Relaxed surfaces of MgIr3 (Imm2)

Miller indices refer to the conventional cell with roughly a = 2.8 Å, b = 8.9 Å, c = 4.8 Å. A slab's termination, or an adsorbate's site, needn't be the most stable one. Unless it was free, the lattice is the bulk crystal's, which may come from another functional.

A (101) slab (21 Ir and 7 Mg atoms), relaxed in r2SCAN with the first 12 atoms held:
28
Lattice="5.1865 0 0 -2.2733 4.6618 0 0 0 29.3776" pbc="T T F"
Mg 1.452 2.323 11.92
Ir 2.875 4.6 11.957
Ir 2.561 0.041 12.698
Ir -1.086 2.32 12.698
Ir 0.689 1.103 14.337
Mg 2.18 3.488 14.3
Ir 3.289 1.206 15.078
Ir -0.358 3.485 15.078
Ir 1.417 2.268 16.717
Mg 2.908 4.653 16.68
Ir 4.017 2.371 17.458
Ir 0.37 4.65 17.458
Mg 2.845 4.553 6.879
Ir 1.382 2.211 7.366
Ir 2.616 0.034 7.986
Ir -1.116 2.366 7.986
Mg 0.681 1.09 9.548
Ir 2.137 3.42 9.598
Ir 3.369 1.156 10.31
Ir -0.438 3.535 10.31
Ir 2.137 3.419 19.092
Mg 0.762 1.22 19.254
Ir 3.389 1.139 19.785
Ir -0.461 3.546 19.785
Ir 2.814 4.504 21.487
Ir 4.046 2.282 21.993
Ir 0.278 4.637 21.993
Mg 1.43 2.289 22.576

A (010) slab (12 Ir and 4 Mg atoms), relaxed in r2SCAN with the first 8 atoms held:
16
Lattice="2.748 0 0 0 4.7611 0 0 0 29.7632" pbc="T T F"
Ir 1.374 3.945 11.558
Ir 0 1.565 11.656
Mg 0 0.009 13.807
Ir 1.374 2.463 13.807
Ir 0 1.565 15.957
Ir 1.374 3.945 16.055
Ir 0 0.083 18.205
Mg 1.374 2.39 18.205
Ir 0 1.541 7.226
Ir 1.374 3.94 7.32
Ir 0 0.064 9.418
Mg 1.374 2.372 9.399
Ir 1.374 4.013 20.347
Ir 0 1.574 20.458
Ir 1.374 2.62 22.51
Mg 0 0.18 22.847

A (001) slab (21 Ir and 7 Mg atoms), relaxed in r2SCAN with the first 12 atoms held:
28
Lattice="2.748 0 0 0 8.7967 0 0 0 29.5019" pbc="T T F"
Ir 0 2.15 11.921
Ir 0 6.647 11.921
Mg 1.374 4.398 12.746
Ir 1.374 0 12.82
Ir 1.374 2.248 14.302
Ir 1.374 6.548 14.302
Mg 0 0 15.127
Ir 0 4.398 15.2
Ir 0 2.15 16.682
Ir 0 6.647 16.682
Mg 1.374 4.398 17.507
Ir 1.374 0 17.581
Mg 1.374 4.398 7.107
Ir 0 2.105 7.374
Ir 0 6.692 7.374
Ir 1.374 0 7.967
Ir 1.374 2.33 9.565
Ir 1.374 6.467 9.565
Mg 0 0 10.294
Ir 0 4.398 10.444
Ir 1.374 2.249 19.068
Ir 1.374 6.548 19.068
Mg 0 0 19.846
Ir 0 4.398 19.933
Ir 0 2.12 21.419
Ir 0 6.677 21.419
Ir 1.374 0 22.16
Mg 1.374 4.398 22.232

A (011) slab (12 Ir and 4 Mg atoms), relaxed in r2SCAN with the first 6 atoms held:
16
Lattice="2.748 0 0 1.374 5.0012 0 0 0 29.2729" pbc="T T F"
Ir 2.748 4.902 11.692
Ir 1.374 3.439 13.505
Ir 2.748 1.12 13.739
Mg 2.748 4.537 15.534
Ir 1.374 2.167 15.879
Ir 2.748 0.704 17.693
Mg 2.748 0.029 6.984
Ir 2.748 2.704 7.602
Ir 1.374 1.159 9.273
Ir 1.374 3.878 9.528
Mg 2.748 2.265 11.318
Ir 2.748 3.385 17.92
Mg 1.375 1.797 19.735
Ir 1.376 4.406 20.062
Ir 2.749 2.888 21.851
Ir 1.375 0.616 22.017

A (121) slab (21 Ir and 7 Mg atoms), relaxed in r2SCAN with the first 12 atoms held:
28
Lattice="5.1865 0 0 1.4573 5.3006 0 0 0 27.2976" pbc="T T F"
Ir 2.563 3.591 11.346
Ir 1.917 0.918 11.393
Mg 4.454 1.618 11.733
Ir 5.149 4.211 11.765
Ir 1.835 5.216 13.44
Ir 1.189 2.543 13.486
Mg 3.726 3.243 13.826
Ir 2.964 0.536 13.858
Ir 4.836 1.54 15.533
Ir 5.648 4.168 15.58
Mg 2.998 4.867 15.919
Ir 2.236 2.16 15.951
Mg 2.402 3.699 6.941
Ir 3.969 0.338 7.271
Ir 4.968 3.068 7.355
Ir 1.385 1.06 7.61
Ir 3.258 2.019 9.241
Ir 4.101 4.612 9.296
Mg 1.484 5.213 9.538
Ir 5.864 2.577 9.716
Ir 3.472 0.489 17.648
Ir 4.122 3.159 17.619
Mg 0.831 1.25 18.081
Ir 1.523 3.789 18.058
Ir 2.909 2.078 19.67
Ir 3.422 4.75 19.68
Ir 4.555 0.09 20.007
Mg 5.442 2.801 20.477
